Relaxed structures from a DFT study of HBr adsorbed on Si-terminated NbSi2(10-12)

They can include metastable forms and reference structures, such as a clean host or a free molecule. Learned potentials proposed many of the starting structures, and made any amorphous part.

A slab (BrHNb27Si60), relaxed in rev-vdW-DF2 with the first 45 atoms held:
89
Lattice="14.3393 0 0 -4.658 10.7008 0 0 0 25" pbc="T T F"
Si 10.837 1.617 6
Si 6.56 2.243 6.037
Si -0.275 5.184 6
Si 9.787 5.81 6.037
Si 2.952 8.751 6
Si -1.325 9.377 6.037
Si 13.782 0.504 6.487
Si 2.67 4.071 6.487
Si 5.897 7.638 6.487
Nb 8.364 0.541 6.881
Si 4.105 1.081 6.863
Nb 11.592 4.108 6.881
Si 7.332 4.648 6.863
Nb 0.479 7.674 6.881
Si 10.559 8.215 6.863
Nb 0.284 2.986 7.313
Nb 3.511 6.553 7.313
Nb 6.738 10.12 7.313
Nb 1.702 0.082 7.744
Nb 4.929 3.648 7.744
Nb 8.156 7.215 7.744
Si 9.119 3.031 7.763
Si -1.993 6.598 7.763
Si 1.234 10.165 7.763
Si 12.238 1.901 8.138
Si 1.126 5.468 8.138
Si 4.353 9.035 8.138
Si 6.803 2.023 8.588
Si 2.526 2.649 8.626
Si 10.03 5.59 8.588
Si 5.753 6.216 8.626
Si -1.082 9.157 8.588
Si 8.981 9.783 8.626
Si 9.748 0.911 9.076
Si -1.364 4.478 9.076
Si 1.863 8.045 9.076
Nb 4.331 0.947 9.47
Si 0.071 1.487 9.451
Nb 7.558 4.514 9.47
Si 3.298 5.054 9.451
Nb 10.785 8.081 9.47
Si 6.525 8.621 9.451
Nb 10.589 3.393 9.901
Nb -0.523 6.96 9.901
Nb 2.704 10.526 9.901
Nb 12.006 0.494 10.306
Si 5.084 3.424 10.324
Nb 0.894 4.061 10.31
Si 8.313 6.991 10.322
Nb 4.121 7.628 10.311
Si -2.8 10.559 10.324
Si 8.221 2.303 10.712
Si 11.448 5.871 10.712
Si 0.337 9.438 10.713
Si 12.835 3.068 11.182
Si 1.723 6.637 11.182
Si 4.949 10.201 11.181
Si 2.724 2.43 11.257
Si 5.952 5.998 11.255
Si 9.179 9.566 11.255
Si 5.709 1.325 11.71
Si 8.937 4.891 11.708
Si -2.177 8.459 11.71
Nb 0.308 1.382 12.038
Nb 3.538 4.952 12.036
Nb 6.765 8.519 12.031
Si 10.461 1.903 12.215
Si -0.65 5.469 12.217
Si 2.578 9.036 12.217
Nb 3.358 0.204 12.41
Nb 6.585 3.771 12.41
Nb 9.811 7.338 12.408
Si 12.258 0.232 12.938
Nb 7.969 0.887 12.867
Si 1.154 3.795 12.946
Nb 11.193 4.453 12.867
Si 4.385 7.37 12.948
Nb 0.081 8.021 12.867
Si 4.203 2.638 13.207
Si 7.433 6.2 13.203
Si -3.683 9.77 13.208
Si 12.814 2.605 13.579
Si 8.918 3.298 13.608
Si 1.703 6.171 13.578
Si -2.194 6.864 13.607
Si 4.953 9.755 13.583
Si 1.035 10.431 13.606
H 7.904 8.294 15.094
Br 7.59 8.891 16.382

A slab (BrHNb27Si60), relaxed in rev-vdW-DF2 with the first 45 atoms held:
89
Lattice="14.3393 0 0 -4.658 10.7008 0 0 0 25" pbc="T T F"
Si 10.837 1.617 6
Si 6.56 2.243 6.037
Si -0.275 5.184 6
Si 9.787 5.81 6.037
Si 2.952 8.751 6
Si -1.325 9.377 6.037
Si 13.782 0.504 6.487
Si 2.67 4.071 6.487
Si 5.897 7.638 6.487
Nb 8.364 0.541 6.881
Si 4.105 1.081 6.863
Nb 11.592 4.108 6.881
Si 7.332 4.648 6.863
Nb 0.479 7.674 6.881
Si 10.559 8.215 6.863
Nb 0.284 2.986 7.313
Nb 3.511 6.553 7.313
Nb 6.738 10.12 7.313
Nb 1.702 0.082 7.744
Nb 4.929 3.648 7.744
Nb 8.156 7.215 7.744
Si 9.119 3.031 7.763
Si -1.993 6.598 7.763
Si 1.234 10.165 7.763
Si 12.238 1.901 8.138
Si 1.126 5.468 8.138
Si 4.353 9.035 8.138
Si 6.803 2.023 8.588
Si 2.526 2.649 8.626
Si 10.03 5.59 8.588
Si 5.753 6.216 8.626
Si -1.082 9.157 8.588
Si 8.981 9.783 8.626
Si 9.748 0.911 9.076
Si -1.364 4.478 9.076
Si 1.863 8.045 9.076
Nb 4.331 0.947 9.47
Si 0.071 1.487 9.451
Nb 7.558 4.514 9.47
Si 3.298 5.054 9.451
Nb 10.785 8.081 9.47
Si 6.525 8.621 9.451
Nb 10.589 3.393 9.901
Nb -0.523 6.96 9.901
Nb 2.704 10.526 9.901
Nb 12.006 0.497 10.311
Si 5.082 3.424 10.32
Nb 0.892 4.063 10.314
Si 8.312 6.992 10.32
Nb 4.122 7.628 10.309
Si -2.8 10.568 10.319
Si 8.22 2.305 10.71
Si 11.45 5.868 10.74
Si 0.337 9.439 10.708
Si 12.831 3.087 11.194
Si 1.723 6.636 11.18
Si 9.184 9.568 11.245
Si 4.952 10.2 11.182
Si 2.73 2.437 11.255
Si 5.955 6.001 11.254
Si 5.707 1.329 11.711
Si 8.954 4.896 11.712
Si -2.165 8.479 11.676
Nb 0.315 1.383 12.029
Nb 3.539 4.953 12.036
Nb 6.767 8.516 12.035
Si 10.471 1.895 12.215
Si -0.654 5.475 12.238
Si 2.577 9.034 12.211
Nb 3.358 0.211 12.406
Nb 6.584 3.774 12.398
Nb 9.811 7.352 12.409
Si 12.276 0.188 12.948
Nb 7.966 0.877 12.862
Si 1.161 3.799 12.947
Nb 11.206 4.452 12.935
Si 4.386 7.356 12.945
Nb 0.085 8.029 12.867
Si 4.199 2.638 13.212
Si 7.442 6.2 13.203
Si -3.682 9.777 13.2
Si 12.815 2.522 13.557
Si 8.884 3.268 13.561
Si 1.707 6.179 13.576
Si -2.202 6.949 13.577
Si 4.912 9.721 13.576
Si 1.032 10.432 13.606
Br 11.478 4.553 15.921
H 10.637 5.625 16.433

A slab (BrHNb27Si60), relaxed in rev-vdW-DF2 with the first 45 atoms held:
89
Lattice="14.3393 0 0 -4.658 10.7008 0 0 0 25" pbc="T T F"
Si 10.837 1.617 6
Si 6.56 2.243 6.037
Si -0.275 5.184 6
Si 9.787 5.81 6.037
Si 2.952 8.751 6
Si -1.325 9.377 6.037
Si 13.782 0.504 6.487
Si 2.67 4.071 6.487
Si 5.897 7.638 6.487
Nb 8.364 0.541 6.881
Si 4.105 1.081 6.863
Nb 11.592 4.108 6.881
Si 7.332 4.648 6.863
Nb 0.479 7.674 6.881
Si 10.559 8.215 6.863
Nb 0.284 2.986 7.313
Nb 3.511 6.553 7.313
Nb 6.738 10.12 7.313
Nb 1.702 0.082 7.744
Nb 4.929 3.648 7.744
Nb 8.156 7.215 7.744
Si 9.119 3.031 7.763
Si -1.993 6.598 7.763
Si 1.234 10.165 7.763
Si 12.238 1.901 8.138
Si 1.126 5.468 8.138
Si 4.353 9.035 8.138
Si 6.803 2.023 8.588
Si 2.526 2.649 8.626
Si 10.03 5.59 8.588
Si 5.753 6.216 8.626
Si -1.082 9.157 8.588
Si 8.981 9.783 8.626
Si 9.748 0.911 9.076
Si -1.364 4.478 9.076
Si 1.863 8.045 9.076
Nb 4.331 0.947 9.47
Si 0.071 1.487 9.451
Nb 7.558 4.514 9.47
Si 3.298 5.054 9.451
Nb 10.785 8.081 9.47
Si 6.525 8.621 9.451
Nb 10.589 3.393 9.901
Nb -0.523 6.96 9.901
Nb 2.704 10.526 9.901
Nb 12.007 0.494 10.309
Si 5.083 3.42 10.321
Nb 0.893 4.059 10.309
Si 8.326 6.993 10.344
Nb 4.116 7.628 10.305
Si -2.801 10.555 10.324
Si 8.221 2.304 10.709
Si 11.438 5.873 10.718
Si 0.339 9.436 10.707
Si 12.831 3.072 11.181
Si 5.936 5.978 11.206
Si 1.724 6.636 11.177
Si 4.946 10.208 11.184
Si 2.725 2.429 11.256
Si 9.159 9.549 11.266
Si 5.715 1.322 11.704
Si 8.925 4.902 11.738
Si -2.168 8.435 11.705
Nb 0.305 1.392 12.031
Nb 3.533 4.947 12.032
Nb 6.743 8.511 12.033
Si 10.456 1.901 12.21
Si -0.641 5.455 12.205
Si 2.58 9.031 12.21
Nb 3.372 0.202 12.402
Nb 6.582 3.761 12.405
Nb 9.806 7.343 12.481
Si 12.24 0.214 12.949
Nb 7.966 0.885 12.866
Si 1.158 3.793 12.948
Nb 11.193 4.446 12.863
Si 4.382 7.352 12.939
Nb 0.087 8.018 12.864
Si -3.619 9.829 13.139
Si 4.212 2.636 13.202
Si 7.305 6.194 13.183
Si 12.789 2.571 13.575
Si 8.927 3.283 13.609
Si 1.707 6.169 13.571
Si -2.149 6.832 13.595
Si 4.902 9.718 13.579
Si 1.045 10.428 13.604
Br 9.049 7.605 15.432
H 10.286 7.881 16.159

A slab (BrHNb27Si60), relaxed in rev-vdW-DF2 with the first 45 atoms held:
89
Lattice="14.3393 0 0 -4.658 10.7008 0 0 0 25" pbc="T T F"
Si 10.837 1.617 6
Si 6.56 2.243 6.037
Si -0.275 5.184 6
Si 9.787 5.81 6.037
Si 2.952 8.751 6
Si -1.325 9.377 6.037
Si 13.782 0.504 6.487
Si 2.67 4.071 6.487
Si 5.897 7.638 6.487
Nb 8.364 0.541 6.881
Si 4.105 1.081 6.863
Nb 11.592 4.108 6.881
Si 7.332 4.648 6.863
Nb 0.479 7.674 6.881
Si 10.559 8.215 6.863
Nb 0.284 2.986 7.313
Nb 3.511 6.553 7.313
Nb 6.738 10.12 7.313
Nb 1.702 0.082 7.744
Nb 4.929 3.648 7.744
Nb 8.156 7.215 7.744
Si 9.119 3.031 7.763
Si -1.993 6.598 7.763
Si 1.234 10.165 7.763
Si 12.238 1.901 8.138
Si 1.126 5.468 8.138
Si 4.353 9.035 8.138
Si 6.803 2.023 8.588
Si 2.526 2.649 8.626
Si 10.03 5.59 8.588
Si 5.753 6.216 8.626
Si -1.082 9.157 8.588
Si 8.981 9.783 8.626
Si 9.748 0.911 9.076
Si -1.364 4.478 9.076
Si 1.863 8.045 9.076
Nb 4.331 0.947 9.47
Si 0.071 1.487 9.451
Nb 7.558 4.514 9.47
Si 3.298 5.054 9.451
Nb 10.785 8.081 9.47
Si 6.525 8.621 9.451
Nb 10.589 3.393 9.901
Nb -0.523 6.96 9.901
Nb 2.704 10.526 9.901
Nb 12.006 0.493 10.306
Si 5.085 3.424 10.323
Nb 0.894 4.061 10.309
Si 8.312 6.992 10.324
Nb 4.121 7.628 10.312
Si -2.801 10.558 10.324
Si 8.221 2.306 10.713
Si 11.448 5.871 10.712
Si 0.334 9.438 10.712
Si 12.836 3.069 11.182
Si 1.723 6.636 11.182
Si 4.953 10.21 11.18
Si 2.724 2.43 11.256
Si 5.954 5.997 11.253
Si 9.18 9.565 11.257
Si 5.708 1.325 11.711
Si 8.936 4.894 11.707
Si -2.176 8.459 11.71
Nb 0.308 1.383 12.037
Nb 3.537 4.949 12.035
Nb 6.763 8.518 12.035
Si 10.464 1.898 12.216
Si -0.651 5.468 12.214
Si 2.575 9.035 12.213
Nb 3.357 0.204 12.41
Nb 6.584 3.771 12.41
Nb 9.811 7.338 12.411
Si 12.271 0.219 12.941
Nb 7.967 0.886 12.867
Si 1.154 3.791 12.946
Nb 11.194 4.455 12.865
Si 4.381 7.344 12.948
Nb 0.082 8.02 12.867
Si 4.202 2.636 13.207
Si 7.43 6.205 13.207
Si -3.682 9.771 13.209
Si 12.805 2.597 13.578
Si 8.918 3.301 13.604
Si 1.693 6.161 13.577
Si -2.193 6.863 13.606
Si 4.895 9.696 13.559
Si 1.034 10.43 13.607
H 9.943 0.586 15.438
Br 10.657 1.182 16.573

A slab (BrHNb27Si60), relaxed in rev-vdW-DF2 with the first 45 atoms held:
89
Lattice="14.3393 0 0 -4.658 10.7008 0 0 0 25" pbc="T T F"
Si 10.837 1.617 6
Si 6.56 2.243 6.037
Si -0.275 5.184 6
Si 9.787 5.81 6.037
Si 2.952 8.751 6
Si -1.325 9.377 6.037
Si 13.782 0.504 6.487
Si 2.67 4.071 6.487
Si 5.897 7.638 6.487
Nb 8.364 0.541 6.881
Si 4.105 1.081 6.863
Nb 11.592 4.108 6.881
Si 7.332 4.648 6.863
Nb 0.479 7.674 6.881
Si 10.559 8.215 6.863
Nb 0.284 2.986 7.313
Nb 3.511 6.553 7.313
Nb 6.738 10.12 7.313
Nb 1.702 0.082 7.744
Nb 4.929 3.648 7.744
Nb 8.156 7.215 7.744
Si 9.119 3.031 7.763
Si -1.993 6.598 7.763
Si 1.234 10.165 7.763
Si 12.238 1.901 8.138
Si 1.126 5.468 8.138
Si 4.353 9.035 8.138
Si 6.803 2.023 8.588
Si 2.526 2.649 8.626
Si 10.03 5.59 8.588
Si 5.753 6.216 8.626
Si -1.082 9.157 8.588
Si 8.981 9.783 8.626
Si 9.748 0.911 9.076
Si -1.364 4.478 9.076
Si 1.863 8.045 9.076
Nb 4.331 0.947 9.47
Si 0.071 1.487 9.451
Nb 7.558 4.514 9.47
Si 3.298 5.054 9.451
Nb 10.785 8.081 9.47
Si 6.525 8.621 9.451
Nb 10.589 3.393 9.901
Nb -0.523 6.96 9.901
Nb 2.704 10.526 9.901
Nb 12.006 0.494 10.31
Si 5.086 3.424 10.322
Nb 0.894 4.061 10.311
Si 8.312 6.992 10.324
Nb 4.121 7.628 10.306
Si -2.801 10.558 10.324
Si 8.221 2.304 10.712
Si 11.449 5.87 10.713
Si 0.336 9.437 10.712
Si 12.835 3.07 11.182
Si 1.721 6.634 11.18
Si 4.95 10.202 11.182
Si 2.725 2.431 11.256
Si 5.952 5.999 11.256
Si 9.178 9.565 11.257
Si 5.71 1.324 11.709
Si 8.935 4.892 11.71
Si -2.176 8.459 11.71
Nb 0.311 1.385 12.036
Nb 3.538 4.952 12.031
Nb 6.762 8.516 12.038
Si 10.462 1.902 12.217
Si -0.649 5.469 12.217
Si 2.576 9.037 12.215
Nb 3.358 0.203 12.41
Nb 6.584 3.771 12.408
Nb 9.812 7.338 12.41
Si 12.266 0.229 12.946
Nb 7.966 0.886 12.867
Si 1.157 3.806 12.948
Nb 11.193 4.454 12.867
Si 4.372 7.364 12.94
Nb 0.084 8.021 12.867
Si 4.205 2.632 13.203
Si 7.431 6.203 13.208
Si -3.681 9.772 13.206
Si 12.816 2.606 13.578
Si 8.918 3.297 13.607
Si 1.728 6.191 13.584
Si -2.192 6.864 13.607
Si 4.929 9.738 13.579
Si 1.034 10.431 13.608
H 4.496 4.596 15.129
Br 4.144 5.224 16.393
